Relaxed point defects in TlTm3V4O16 (P-4m2)

Each is one defect in a periodic cell, named by the atoms that it adds and removes. Nearby atoms may have rearranged, and its site needn't be the most stable one. Unless it was free, the lattice is the bulk crystal's, which may come from another functional.

O in place of one Tm atom (O65Tl4Tm11V16, charge -3), loosely relaxed in r2SCAN:
96
Lattice="7.019 7.019 -6.2566 7.019 -7.019 -6.2566 -7.019 7.019 -6.2566" pbc="T T T"
O 7.021 5.661 -16.67
Tm 3.525 3.52 -15.626
V 7.02 7.01 -15.618
O 8.361 3.523 -15.169
O 5.747 3.507 -15.138
O 5.668 7 -14.57
V 7.064 3.518 -14.052
Tm 3.514 6.967 -14.07
O 3.524 2.201 -13.674
O 3.599 4.797 -13.715
O 10.529 2.185 -13.603
O 3.519 9.197 -13.601
O 7.124 2.193 -12.962
O 7.126 4.834 -12.948
Tl 0.021 0.013 -12.495
Tl 7.015 -0.002 -12.501
V 3.546 3.487 -12.522
Tl 0.009 7.042 -12.498
V 3.518 10.51 -12.503
O 2.201 -0.046 -12.076
O 4.83 0.007 -12.092
O 9.22 0.058 -12.056
O 11.861 0.084 -12.065
O 2.192 7.017 -12.102
O 4.826 7.003 -12.072
O 1.924 4.205 -11.856
O 4.996 3.539 -11.707
O 9.237 3.512 -11.393
O 2.199 10.523 -11.412
O 2.336 2.905 -11.22
V 10.544 0.025 -10.962
V 3.525 -0.046 -10.932
Tm 0.032 3.505 -10.866
Tm 7.023 3.507 -10.893
V 3.501 7.016 -10.937
Tm -0.02 10.536 -10.94
O 6.966 -1.372 -10.369
O -0.052 1.349 -10.388
O 7.056 1.339 -10.45
O -0.073 5.687 -10.436
O 7.034 5.662 -10.402
O 0.03 8.393 -10.393
O 3.554 -1.384 -9.858
O 10.552 -1.299 -9.89
O 3.492 8.355 -9.861
O 3.532 1.189 -9.833
O 10.534 1.313 -9.834
O 3.511 5.773 -9.847
V 7.016 0.008 -9.369
Tm -3.5 3.502 -9.377
V -0.013 7.023 -9.374
Tm 3.527 10.505 -9.369
O 5.716 -3.625 -8.921
O -1.353 3.517 -8.883
O 5.803 3.491 -8.922
O 8.385 3.509 -8.882
O 1.221 3.577 -8.873
O 8.328 -3.432 -8.846
O 1.364 -0.009 -8.336
O 8.386 -0.013 -8.348
O 5.674 0.07 -8.319
O -1.374 7.046 -8.342
O 1.337 6.985 -8.322
O 5.669 7.057 -8.331
Tm 3.507 6.952 -7.858
V 6.991 -3.481 -7.783
Tm 3.518 0.049 -7.839
V -0.023 3.53 -7.789
V 7.034 3.514 -7.815
Tm -3.512 7.019 -7.807
O 3.544 -2.206 -7.343
O -3.49 4.809 -7.346
O 3.485 2.093 -7.122
O 3.534 4.922 -7.119
O 6.731 -2.13 -6.775
O 0.019 2.199 -6.661
O 7.021 2.206 -6.656
O 7.001 4.837 -6.678
O 7.042 -4.778 -6.639
O -0.02 4.835 -6.629
V 3.531 -3.52 -6.244
Tl -0.011 0.013 -6.242
V 3.509 3.506 -6.21
O 2.187 -0.09 -5.8
O 4.82 -0.031 -5.78
O 4.836 -3.542 -5.126
O -2.189 3.483 -5.143
O 2.198 3.525 -5.057
O 4.826 3.487 -5.065
V 3.497 -0.017 -4.69
Tm 0.03 3.505 -4.662
O 0.033 1.35 -4.16
O 3.514 -1.322 -3.575
O 3.473 1.299 -3.604
V 0.006 0 -3.111
O 1.36 0.007 -2.065

O in place of one Tm atom (O65Tl4Tm11V16, charge -5), loosely relaxed in r2SCAN:
96
Lattice="7.019 7.019 -6.2566 7.019 -7.019 -6.2566 -7.019 7.019 -6.2566" pbc="T T T"
O 7.017 5.637 -16.579
Tm 3.479 3.504 -15.613
V 7.01 6.963 -15.493
O 5.695 3.547 -15.133
O 8.365 3.529 -15.124
O 5.613 6.913 -14.431
V 7.024 3.508 -14.064
Tm 3.482 7.002 -14.061
O 3.539 2.177 -13.637
O 10.549 2.172 -13.612
O 3.439 4.818 -13.605
O 3.466 9.198 -13.573
O 0.983 2.464 -13.236
O 7.011 2.178 -12.985
O 7.027 4.787 -12.921
V 3.482 3.494 -12.487
V 10.496 3.498 -12.49
Tl 7 7.015 -12.505
V 3.485 10.525 -12.496
Tl -0.063 0.238 -12.423
Tl -0.029 7.036 -12.429
O 4.877 0.02 -12.105
O 9.08 0.031 -12.08
O 2.19 7.007 -12.09
O 2.376 -0.1 -12.028
O 11.572 -0.132 -12.049
O 4.779 7.042 -11.992
O 4.853 3.5 -11.443
O 9.149 3.485 -11.419
O 2.193 10.543 -11.367
O 2.313 3.565 -11.306
V 3.616 -0.025 -10.918
V 10.363 -0.02 -10.911
Tm 6.998 3.462 -10.921
V 3.457 7.019 -10.922
Tm -0.005 10.585 -10.933
O 6.957 1.31 -10.493
O 6.95 5.602 -10.457
O -0.028 5.795 -10.542
O 6.921 -1.358 -10.376
O -0.011 8.484 -10.286
O -0.028 1.329 -10.102
O 3.4 8.349 -9.854
O 3.619 -1.342 -9.806
O 10.424 -1.336 -9.808
O 3.486 1.306 -9.836
O 10.568 1.313 -9.839
O 3.492 5.707 -9.835
Tm -3.483 3.487 -9.392
Tm 3.479 3.497 -9.4
V -0.029 7.027 -9.391
V 6.997 6.989 -9.437
Tm 3.549 -3.52 -9.342
V 6.991 0.021 -9.348
O 8.342 -3.429 -9.147
O 5.728 -3.662 -8.971
O 5.694 3.424 -8.912
O 8.339 3.446 -8.91
O -1.425 3.583 -8.733
O 1.421 3.569 -8.708
O 8.425 0.263 -8.462
O 5.595 7.076 -8.482
O -1.407 6.959 -8.355
O 5.629 0.277 -8.343
O 1.342 6.939 -8.344
O 1.397 -0.077 -8.2
V 7.059 -3.312 -7.915
Tm 3.518 -0.018 -7.804
V 7.016 3.387 -7.807
V -0.009 3.506 -7.834
Tm -3.543 7.019 -7.797
Tm 3.477 7.011 -7.807
O 3.553 -2.205 -7.362
O 7.052 -1.69 -7.447
O 3.589 4.814 -7.374
O 3.554 2.17 -7.328
O -3.562 4.817 -7.333
O -0.022 2.187 -6.699
O 6.997 4.668 -6.74
O 7.038 2.136 -6.591
O -0.018 4.784 -6.633
O 6.756 -4.106 -6.304
V 3.549 3.508 -6.269
Tl -0.039 6.965 -6.27
O 2.199 -0.047 -5.757
O 4.784 -0.007 -5.804
O 2.204 3.52 -5.239
O 4.691 -3.475 -5.106
O -2.219 3.5 -5.144
O 4.818 3.505 -5.103
V 3.501 -0.02 -4.659
Tm 0.004 3.49 -4.712
O 0.045 1.314 -4.268
O 3.503 -1.332 -3.572
O 3.503 1.321 -3.603
O 1.367 -0.081 -2.213

O in place of one Tm atom (O65Tl4Tm11V16, charge -2, atomic moments summing to 0.9 μB), loosely relaxed in r2SCAN:
96
Lattice="7.019 7.019 -6.2566 7.019 -7.019 -6.2566 -7.019 7.019 -6.2566" pbc="T T T"
Tl 7.029 7.001 -18.75
O 7.037 5.656 -16.673
V 7.012 7.008 -15.624
O 8.351 3.515 -15.173
O 5.725 3.51 -15.129
O 5.664 6.978 -14.576
V 7.057 3.512 -14.057
Tm 3.518 7.028 -14.085
O 3.557 2.21 -13.673
O 3.564 4.813 -13.674
O 10.517 2.193 -13.605
O 3.502 9.217 -13.603
O 7.106 2.194 -12.955
O 7.104 4.828 -12.953
V 3.612 3.511 -12.565
Tl 7.021 -0.004 -12.499
V 10.518 3.508 -12.515
Tl 0.006 7.041 -12.495
O 2.203 0.037 -12.084
O 4.837 -0.023 -12.103
O 9.213 0.051 -12.052
O 11.849 0.059 -12.061
O 2.197 6.98 -12.095
O 4.834 7.047 -12.099
O 4.992 3.519 -11.688
O 2.198 2.803 -11.365
O 9.219 3.512 -11.391
O 2.15 4.172 -11.418
O 2.196 10.53 -11.407
V 10.535 0.022 -10.958
V 3.521 7.055 -10.952
V 3.53 -0.04 -10.947
Tm 7.054 3.509 -10.881
Tm -0.025 10.531 -10.94
Tm -0.096 3.511 -10.84
O 7.017 -1.376 -10.382
O -0.087 1.346 -10.399
O 7.015 1.339 -10.43
O -0.086 5.681 -10.41
O 7.012 5.676 -10.419
O 0.029 8.389 -10.411
O 3.511 -1.365 -9.859
O 10.542 -1.295 -9.869
O 3.577 1.214 -9.87
O 3.567 5.797 -9.879
O 3.494 8.378 -9.86
O 10.538 1.324 -9.842
Tm 3.515 -3.513 -9.366
V 7.026 -0.005 -9.367
Tm 10.508 3.509 -9.376
V -0.01 7.034 -9.37
O 5.707 -3.525 -8.882
O -1.375 3.512 -8.887
O 1.192 3.52 -8.898
O 5.783 3.504 -8.92
O 8.358 3.511 -8.895
O 8.349 -3.504 -8.842
O 1.36 0.018 -8.343
O 5.686 -0.021 -8.302
O 8.396 0.006 -8.35
O 1.35 6.994 -8.333
O -1.365 7.069 -8.334
O 5.679 7.059 -8.312
Tm 3.517 0.057 -7.856
Tm 3.512 6.958 -7.86
V 7.014 -3.51 -7.782
V -0.036 3.513 -7.792
V 7.012 3.509 -7.817
Tm -3.505 7.01 -7.826
O 3.508 -2.196 -7.349
O -3.513 4.822 -7.342
O 3.491 2.102 -7.161
O 3.516 4.912 -7.165
O 7.036 -4.808 -6.65
O 7.005 -2.201 -6.667
O -0.001 2.193 -6.656
O 7.006 2.193 -6.67
O -0.009 4.83 -6.652
O 6.999 4.827 -6.672
Tl -0.002 0.007 -6.242
V -3.507 3.508 -6.24
V 3.506 3.509 -6.243
O 2.188 -0.068 -5.797
O 4.823 -0.05 -5.795
O 4.807 -3.513 -5.142
O -2.193 3.503 -5.137
O 2.198 3.52 -5.079
O 4.822 3.499 -5.089
V 3.504 -0.022 -4.698
Tm 0.031 3.508 -4.671
O 0.018 1.369 -4.136
O 3.517 -1.323 -3.579
O 3.495 1.297 -3.61
Tm 3.526 3.511 -3.176
V 0.006 0.006 -3.109
O 1.369 -0.009 -2.078

O in place of one Tm atom (O65Tl4Tm11V16, charge -4, atomic moments summing to 0.9 μB), loosely relaxed in r2SCAN:
96
Lattice="7.019 7.019 -6.2566 7.019 -7.019 -6.2566 -7.019 7.019 -6.2566" pbc="T T T"
O 7.012 5.607 -16.604
V 7.017 6.986 -15.576
O 5.676 3.527 -15.131
O 8.334 3.528 -15.128
O 5.63 7.011 -14.515
V 7.001 3.519 -14.059
Tm 3.5 7.017 -14.075
O 3.492 2.193 -13.631
O 10.51 2.201 -13.613
O 3.469 4.835 -13.626
O 3.454 9.208 -13.572
O 7.003 2.192 -12.971
O 7 4.815 -12.926
V 3.498 3.516 -12.498
V 10.471 3.531 -12.492
V 3.486 10.536 -12.499
Tl -0.01 0.047 -12.432
Tl -0.005 7.003 -12.441
O 2.304 -0.085 -12.062
O 4.85 0.038 -12.08
O 9.173 0.012 -12.073
O 11.726 -0.017 -12.059
O 2.209 7.014 -12.07
O 4.8 7.036 -12.032
O 4.845 3.499 -11.419
O 9.128 3.526 -11.412
O 2.279 3.573 -11.373
O 2.192 10.545 -11.365
V 3.563 -0.005 -10.933
V 10.465 0.009 -10.927
Tm 6.988 3.474 -10.913
V 3.495 7.025 -10.928
Tm -0.009 10.543 -10.924
O 7.015 1.311 -10.487
O 0 5.772 -10.518
O 6.96 -1.363 -10.366
O 6.923 5.612 -10.42
O 0.011 1.269 -10.327
O 0.002 8.452 -10.307
O 3.469 1.321 -9.853
O 3.469 8.35 -9.851
O 3.582 -1.322 -9.831
O 10.492 -1.316 -9.84
O 10.53 1.33 -9.84
O 3.543 5.721 -9.83
Tm 10.467 -3.503 -9.36
Tm -3.481 3.514 -9.393
Tm 3.452 3.511 -9.415
V 0.004 7.011 -9.383
V 7.022 6.989 -9.404
Tm 3.524 -3.503 -9.349
V 7.005 0.013 -9.346
O 8.318 -3.503 -9.054
O 5.708 -3.64 -8.979
O 5.681 3.426 -8.896
O 8.328 3.46 -8.893
O -1.422 3.543 -8.716
O 1.408 3.566 -8.709
O 5.628 0.233 -8.362
O 8.406 0.191 -8.388
O 5.675 7.094 -8.351
O 1.382 -0.021 -8.259
O -1.367 6.959 -8.329
O 1.376 6.959 -8.331
V 7.001 -3.403 -7.855
Tm 3.51 0.004 -7.82
V 7.005 3.416 -7.803
V -0.01 3.528 -7.809
Tm -3.506 7.029 -7.81
Tm 3.516 7.04 -7.804
O 3.52 -2.18 -7.376
O 3.589 4.842 -7.352
O 7.006 -1.802 -7.346
O 3.537 2.193 -7.336
O -3.559 4.828 -7.341
O 7.763 -4.866 -6.968
O -0.001 2.21 -6.668
O 6.989 4.715 -6.717
O 7.031 2.15 -6.61
O -0.015 4.814 -6.618
O 6.547 -4.262 -6.318
Tl -0.006 0.023 -6.272
V 3.536 3.524 -6.264
Tl -0.006 6.985 -6.265
O 2.205 -0.032 -5.772
O 4.798 0.014 -5.819
O -2.217 3.512 -5.152
O 2.209 3.537 -5.192
O 4.664 -3.434 -5.106
O 4.819 3.503 -5.12
V 3.516 -0.003 -4.672
Tm 0.009 3.493 -4.685
O 0.044 1.306 -4.233
O 3.528 -1.309 -3.579
O 3.524 1.327 -3.602
O 1.399 -0.117 -2.185

O in place of one V atom (O65Tl4Tm12V15, charge +1), loosely relaxed in r2SCAN:
96
Lattice="7.019 7.019 -6.2566 7.019 -7.019 -6.2566 -7.019 7.019 -6.2566" pbc="T T T"
O 6.865 5.98 -16.669
O 6.135 6.935 -15.975
Tm 10.511 3.516 -15.643
O 5.687 3.532 -15.173
O 8.305 3.583 -15.195
O 5.76 6.504 -14.755
V 7.006 3.52 -14.076
Tm 3.483 7.003 -14.129
O 3.521 2.184 -13.621
O 10.491 2.212 -13.647
O 3.484 4.805 -13.642
O 3.543 9.207 -13.61
O 7.028 2.193 -12.98
O 7.048 4.787 -12.922
V 3.512 3.5 -12.523
V 3.495 10.53 -12.512
O 4.837 6.999 -12.202
O 2.169 0.023 -12.061
O 4.783 -0.038 -12.07
O 9.185 0.029 -12.091
O 11.788 0.022 -12.119
O 2.229 7.02 -12.094
O 2.203 3.497 -11.404
O 4.828 3.508 -11.42
O 9.236 3.489 -11.387
O 2.168 10.544 -11.421
V 10.497 0.007 -10.983
V 3.562 7.022 -11.009
V 3.474 0.004 -10.949
Tm 7.031 3.491 -10.938
Tm 0.019 3.644 -10.923
Tm -0.036 10.559 -10.895
O -0.007 5.745 -10.526
O 7.026 -1.394 -10.438
O 7.006 1.327 -10.432
O 7.031 5.632 -10.438
O 0.002 8.449 -10.396
O 10.475 -1.324 -9.91
O 3.523 1.319 -9.851
O 3.553 5.718 -9.908
O 3.55 8.337 -9.918
O 3.434 -1.292 -9.827
O 10.563 1.291 -9.836
V 7.022 -0.034 -9.4
Tm 3.528 3.525 -9.396
Tm 10.53 3.5 -9.393
V 7.03 6.991 -9.409
V 0.001 7.069 -9.4
O 0.606 1.143 -9.164
O -1.286 3.469 -8.986
O 8.311 -3.627 -8.86
O 5.716 3.514 -8.886
O 8.337 3.483 -8.874
O 1.321 3.572 -8.937
O 5.698 -3.605 -8.848
O 1.365 7.019 -8.385
O 5.669 -0.037 -8.346
O 8.37 -0.012 -8.333
O 1.217 0.35 -8.335
O -1.346 7.028 -8.346
O 5.677 7.011 -8.349
Tm 3.564 0.013 -7.851
Tm 3.518 7.034 -7.866
V 7.01 -3.628 -7.761
V -0.005 3.481 -7.837
V 7.022 3.502 -7.788
Tm -3.515 7.01 -7.847
O 3.497 -2.188 -7.361
O 3.493 2.215 -7.372
O -3.514 4.808 -7.382
O 3.49 4.836 -7.376
O 7.034 -2.264 -6.723
O -0.054 2.223 -6.668
O 7.003 2.192 -6.678
O -0.041 4.799 -6.74
O 7.026 4.796 -6.618
O 7.017 -4.869 -6.49
V 3.509 -3.509 -6.264
Tl 0.016 -0.008 -6.317
Tl 7.036 -0.006 -6.283
V 3.483 3.527 -6.264
Tl -0.032 7.003 -6.268
Tl 7 6.981 -6.315
O 2.236 -0.031 -5.898
O 4.835 0.015 -5.839
O 4.84 -3.527 -5.179
O 2.171 3.511 -5.157
O 4.796 3.53 -5.153
O -2.231 3.548 -5.121
V 3.515 -0.01 -4.731
Tm -0.029 3.467 -4.676
O 0.008 1.315 -4.208
O 3.534 -1.323 -3.636
O 3.494 1.301 -3.634
Tm 3.487 3.495 -3.136
O 1.358 -0.017 -2.088

O in place of one V atom (O65Tl4Tm12V15, charge -1), loosely relaxed in r2SCAN:
96
Lattice="7.019 7.019 -6.2566 7.019 -7.019 -6.2566 -7.019 7.019 -6.2566" pbc="T T T"
Tl 7.06 6.97 -18.681
O 7.165 5.667 -17.06
Tm 3.52 3.52 -15.642
O 5.707 3.583 -15.197
O 8.342 3.556 -15.205
O 5.669 7.147 -14.223
V 7.029 3.53 -14.108
Tm 3.554 7.025 -14.045
O 3.559 2.205 -13.651
O 10.522 2.219 -13.608
O 3.454 4.813 -13.61
O 3.506 9.235 -13.601
O 7.008 2.208 -12.994
O 7.082 4.775 -12.948
Tl 6.973 7.052 -12.603
Tl 7.062 0.039 -12.511
V 3.499 3.5 -12.52
O 4.903 -0.034 -12.103
O 2.341 0.096 -12.102
O 11.802 0.054 -12.086
O 2.116 7.015 -12.1
O 9.234 -0.007 -12.029
O 4.699 6.987 -11.922
O 2.193 3.464 -11.397
O 9.238 3.496 -11.419
O 4.817 3.551 -11.433
O 2.215 10.524 -11.43
V 3.607 0.015 -10.977
Tm 7.025 3.478 -10.972
Tm 0.005 10.571 -10.984
V 10.561 0.008 -10.921
Tm 0.012 3.541 -10.874
V 3.365 7.016 -10.899
O 7.011 1.293 -10.471
O -0.024 5.68 -10.475
O 7.018 -1.431 -10.356
O 7.012 5.603 -10.403
O -0.012 8.4 -10.384
O 0.271 1.28 -10.266
O 3.515 -1.296 -9.861
O 3.632 1.327 -9.875
O 10.61 -1.313 -9.832
O 10.591 1.323 -9.825
O 3.375 5.696 -9.805
O 3.389 8.345 -9.811
V 7.034 -0.043 -9.382
O 0.256 0.253 -9.386
Tm -3.505 3.506 -9.38
Tm 3.513 3.516 -9.386
V -0.046 7.031 -9.389
V 6.968 6.972 -9.386
O 5.694 3.389 -8.967
O 8.343 3.4 -8.96
O 5.704 -3.6 -8.858
O 8.332 -3.61 -8.862
O -1.299 3.514 -8.908
O 1.324 3.613 -8.896
O 1.29 0.307 -8.512
O 8.408 -0.012 -8.398
O -1.439 7.018 -8.424
O 5.591 7.006 -8.385
O 5.688 -0.03 -8.286
O 1.285 7.015 -8.29
Tm 3.545 0.012 -7.895
V 7.013 3.372 -7.873
Tm -3.558 7.028 -7.857
V 7.018 -3.61 -7.768
V 0.012 3.598 -7.792
Tm 3.472 7.026 -7.8
O 3.512 -2.177 -7.372
O 3.467 2.194 -7.373
O -3.508 4.832 -7.387
O 3.543 4.818 -7.339
O 6.98 4.703 -6.843
O 7.022 -2.273 -6.692
O 7.012 2.119 -6.677
O 0.086 2.336 -6.661
O -0.027 4.898 -6.672
O 7.011 -4.879 -6.58
V 3.529 -3.489 -6.257
Tl 6.973 -0.044 -6.256
V -3.489 3.53 -6.258
V 3.498 3.5 -6.251
O 2.138 -0.004 -5.935
O 4.744 0.002 -5.817
O 4.812 3.458 -5.161
O 4.841 -3.5 -5.141
O -2.189 3.513 -5.126
O 2.204 3.557 -5.12
V 3.404 0 -4.744
Tm 0.007 3.466 -4.655
O -0.008 1.299 -4.201
O 3.408 -1.315 -3.654
O 3.401 1.313 -3.649
Tm -3.513 3.515 -3.135
O 1.286 -0.012 -2.039

O in place of one V atom (O65Tl4Tm12V15, charge -3), loosely relaxed in r2SCAN:
96
Lattice="7.019 7.019 -6.2566 7.019 -7.019 -6.2566 -7.019 7.019 -6.2566" pbc="T T T"
O 6.615 5.636 -16.564
O 5.793 6.659 -15.991
Tm 10.501 3.515 -15.639
Tm 3.513 10.497 -15.641
O 8.304 3.51 -15.157
O 5.659 3.364 -15.1
O 5.507 6.404 -14.621
Tm 3.449 6.969 -14.084
V 6.999 3.429 -14.038
O 10.512 2.197 -13.66
O 3.442 2.157 -13.571
O 3.463 4.773 -13.621
O 3.48 9.18 -13.601
O 7.08 2.134 -12.911
O 6.967 4.68 -12.889
V 3.509 3.487 -12.493
V 10.502 3.475 -12.509
Tl 0.024 7.073 -12.489
V 3.471 10.506 -12.51
O 11.788 -0.073 -12.158
Tl 0.068 0.068 -12.219
O 4.871 6.999 -12.152
O 2.352 -0.171 -12.083
O 4.898 0.001 -12.056
O 9.264 0.063 -12.043
O 2.258 6.998 -12.048
O 4.829 3.475 -11.39
O 9.215 3.467 -11.364
O 2.222 3.587 -11.387
O 2.161 10.563 -11.393
Tm 0.001 3.468 -11.005
V 3.608 7.01 -10.98
V 3.589 -0.025 -10.926
V 10.585 -0.045 -10.932
Tm 7.017 3.578 -10.893
Tm -0.054 10.588 -10.867
O 0.276 1.473 -10.755
O 7.058 -1.305 -10.467
O 7.042 1.43 -10.365
O 0.039 5.687 -10.374
O 7.068 5.699 -10.424
O 0.025 8.4 -10.445
O 10.336 -1.379 -9.885
O 3.535 1.33 -9.883
O 3.583 5.702 -9.874
O 3.571 8.346 -9.912
O 3.586 -1.331 -9.822
O 10.578 1.267 -9.809
V 7.015 0.04 -9.384
Tm 3.508 3.499 -9.38
V 0.042 7.048 -9.37
O 8.316 -3.415 -8.965
O 5.659 -3.347 -8.986
O -1.321 3.503 -8.962
O 1.334 3.52 -8.893
O 5.704 3.595 -8.865
O 8.347 3.556 -8.845
O 5.648 0.019 -8.398
O 5.682 7.018 -8.381
O 8.328 0.031 -8.264
O -1.316 7.042 -8.328
O 1.411 7.045 -8.335
O 1.441 -0.016 -8.205
V 6.98 -3.359 -7.887
V -0.016 3.529 -7.854
Tm 3.441 -0.004 -7.795
V 7.02 3.598 -7.765
Tm -3.494 6.984 -7.809
Tm 3.582 7.012 -7.839
O 3.553 2.21 -7.368
O -3.473 4.775 -7.375
O 3.461 4.817 -7.358
O 3.488 -2.219 -7.319
O 6.922 -4.704 -6.91
O 7.012 -2.116 -6.667
Tl 0.049 -0.032 -6.714
O -0.092 2.271 -6.706
O 6.993 2.273 -6.667
O -0.017 4.834 -6.721
O 7.04 4.884 -6.628
V 3.493 3.503 -6.255
Tl 0.066 6.995 -6.241
O 4.87 0.008 -5.828
O 2.27 0.003 -5.665
O 4.799 -3.551 -5.17
O 2.166 3.446 -5.181
O -2.235 3.501 -5.167
O 4.784 3.504 -5.121
Tm -0.03 3.512 -4.71
V 3.599 -0.014 -4.648
O 0.011 1.426 -4.127
O 3.595 -1.355 -3.569
O 3.58 1.303 -3.545
V 0.045 0.042 -3.129
Tm 3.47 3.476 -3.11
O 1.396 0.018 -2.058

O in place of one V atom (O65Tl4Tm12V15, charge +2, atomic moments summing to 0.8 μB), loosely relaxed in r2SCAN:
96
Lattice="7.019 7.019 -6.2566 7.019 -7.019 -6.2566 -7.019 7.019 -6.2566" pbc="T T T"
O 6.789 5.928 -16.671
O 5.996 6.809 -16.009
Tm 10.514 3.52 -15.639
O 5.692 3.569 -15.175
O 8.304 3.603 -15.198
O 5.772 6.497 -14.741
V 7.009 3.56 -14.076
Tm 3.474 7.01 -14.114
O 3.529 2.187 -13.617
O 10.49 2.217 -13.645
O 3.475 4.81 -13.635
O 3.537 9.212 -13.606
O 7.018 2.229 -12.993
O 7.065 4.836 -12.913
V 3.504 3.504 -12.517
V 10.522 3.513 -12.516
Tl 0.017 7.022 -12.525
Tl 7.015 6.99 -12.407
O 4.829 7.01 -12.195
O 4.801 -0.05 -12.089
O 9.177 0.034 -12.083
O 11.781 0.024 -12.12
O 2.219 7.022 -12.089
O 2.17 0.032 -12.017
O 2.199 3.484 -11.391
O 4.825 3.53 -11.418
O 9.226 3.485 -11.387
O 2.18 10.559 -11.415
V 10.493 0.007 -10.976
V 3.545 7.029 -10.998
V 3.513 0.007 -10.949
Tm 7.027 3.479 -10.929
Tm 0.004 3.666 -10.932
Tm -0.029 10.524 -10.912
O 7.005 1.314 -10.458
O -0.015 5.745 -10.514
O 7.037 -1.397 -10.405
O 7.027 5.625 -10.383
O -0.005 8.435 -10.402
O 10.477 -1.324 -9.902
O 3.585 1.324 -9.855
O 3.534 5.726 -9.9
O 3.526 8.34 -9.91
O 3.465 -1.278 -9.809
O 10.571 1.291 -9.833
O 0.92 1.072 -9.453
V 7.051 -0.027 -9.397
Tm 3.534 3.536 -9.39
Tm 10.523 3.5 -9.391
V 7.013 6.999 -9.375
V -0.017 7.065 -9.392
O -1.283 3.426 -8.981
O 8.308 -3.623 -8.857
O 5.717 3.506 -8.882
O 8.333 3.479 -8.874
O 1.306 3.56 -8.926
O 5.701 -3.591 -8.846
O 1.286 0.304 -8.566
O -1.372 7.025 -8.356
O 1.334 7.015 -8.357
O 5.647 7.024 -8.351
O 5.728 -0.025 -8.294
O 8.399 0.008 -8.35
Tm 3.484 7.035 -7.854
V 7.009 -3.612 -7.756
Tm 3.658 0.008 -7.829
V -0.01 3.489 -7.823
V 7.023 3.507 -7.785
Tm -3.522 7.012 -7.845
O 3.496 -2.181 -7.353
O 3.482 2.206 -7.38
O -3.503 4.812 -7.385
O 3.486 4.83 -7.371
O 0.006 2.147 -6.751
O 7.037 -2.243 -6.72
O 7.007 2.197 -6.67
O -0.058 4.785 -6.705
O 7.027 4.804 -6.617
O 7.009 -4.852 -6.485
V -3.516 3.516 -6.254
V 3.483 3.516 -6.264
Tl -0.027 7.019 -6.27
Tl 6.987 6.99 -6.343
O 2.196 -0.004 -5.956
O 4.808 0.017 -5.808
O 4.83 -3.515 -5.168
O 2.169 3.506 -5.156
O 4.795 3.517 -5.154
O -2.214 3.533 -5.126
V 3.461 -0.002 -4.738
Tm -0.019 3.483 -4.66
O -0.004 1.32 -4.192
O 3.468 -1.313 -3.648
O 3.45 1.3 -3.638
Tm 3.485 3.499 -3.132
O 1.339 0.005 -2.058

O in place of one V atom (O65Tl4Tm12V15, charge -2, atomic moments summing to 0.9 μB), loosely relaxed in r2SCAN:
96
Lattice="7.019 7.019 -6.2566 7.019 -7.019 -6.2566 -7.019 7.019 -6.2566" pbc="T T T"
O 6.786 5.642 -16.416
O 5.881 6.537 -15.978
Tm 10.513 3.516 -15.636
Tm 3.516 10.508 -15.643
O 8.311 3.439 -15.169
O 5.675 3.378 -15.138
O 5.583 6.42 -14.669
V 7.003 3.403 -14.05
Tm 3.429 6.994 -14.107
O 10.529 2.19 -13.653
O 3.461 2.181 -13.584
O 3.498 4.802 -13.623
O 3.494 9.187 -13.612
O 7.045 2.11 -12.923
O 6.99 4.659 -12.912
V 3.513 3.503 -12.499
V 10.5 3.48 -12.51
Tl 0.044 7.07 -12.505
V 3.476 10.507 -12.508
Tl 0.026 0.066 -12.338
O 4.909 7.011 -12.193
O 2.306 -0.103 -12.088
O 11.716 -0.108 -12.117
O 9.167 0.078 -12.08
O 2.292 7.012 -12.052
O 4.852 -0.006 -12.032
O 4.825 3.477 -11.389
O 9.213 3.467 -11.363
O 2.215 3.555 -11.397
O 2.16 10.535 -11.398
V 10.465 -0.023 -10.967
Tm -0.002 3.418 -11.001
V 3.647 7.016 -10.996
V 3.53 -0.016 -10.915
Tm 7.016 3.585 -10.899
Tm -0.034 10.487 -10.883
O 0.047 1.365 -10.76
O 7.041 -1.278 -10.483
O 7.047 5.74 -10.471
O 0.026 8.339 -10.494
O 7.016 1.457 -10.338
O 0.038 5.617 -10.348
O 10.348 -1.351 -9.887
O 3.472 1.327 -9.855
O 3.623 5.703 -9.902
O 3.624 8.341 -9.921
O 3.474 -1.327 -9.816
O 10.555 1.271 -9.825
V 6.982 0.055 -9.386
Tm 3.499 3.498 -9.38
V 0.056 6.998 -9.383
O 8.329 -3.368 -8.977
O 5.671 -3.346 -8.971
O -1.323 3.459 -8.959
O 1.324 3.446 -8.909
O 5.703 3.641 -8.861
O 8.34 3.605 -8.845
O 5.597 0.012 -8.434
O 1.445 7.032 -8.401
O 8.306 0.042 -8.252
O -1.289 7.024 -8.311
O 5.718 7.016 -8.332
O 1.355 0.032 -8.084
V 7.005 -3.337 -7.885
V -0.017 3.501 -7.851
Tm 3.582 7.014 -7.859
Tm 3.399 0.001 -7.775
V 7.016 3.632 -7.765
Tm -3.474 6.997 -7.801
O 3.58 2.217 -7.352
O -3.493 4.787 -7.356
O 3.44 4.823 -7.38
O 3.467 -2.218 -7.329
O 7.008 -4.682 -6.899
O 7.028 -2.107 -6.658
O -0.108 2.276 -6.677
O 6.993 2.289 -6.694
O 0.004 4.831 -6.741
O 7.034 4.9 -6.585
Tl 0.061 -0.037 -6.512
V 3.507 3.523 -6.259
Tl -0.009 6.982 -6.259
O 4.909 0 -5.847
O 2.332 0.003 -5.632
O 4.802 -3.525 -5.179
O 2.183 3.447 -5.183
O -2.235 3.525 -5.158
O 4.806 3.565 -5.125
Tm -0.023 3.545 -4.712
V 3.667 -0.012 -4.634
O 0.014 1.449 -4.103
O 3.639 -1.347 -3.547
O 3.635 1.312 -3.536
V 0.055 0.056 -3.128
Tm 3.478 3.481 -3.118
O 1.418 0.007 -2.09
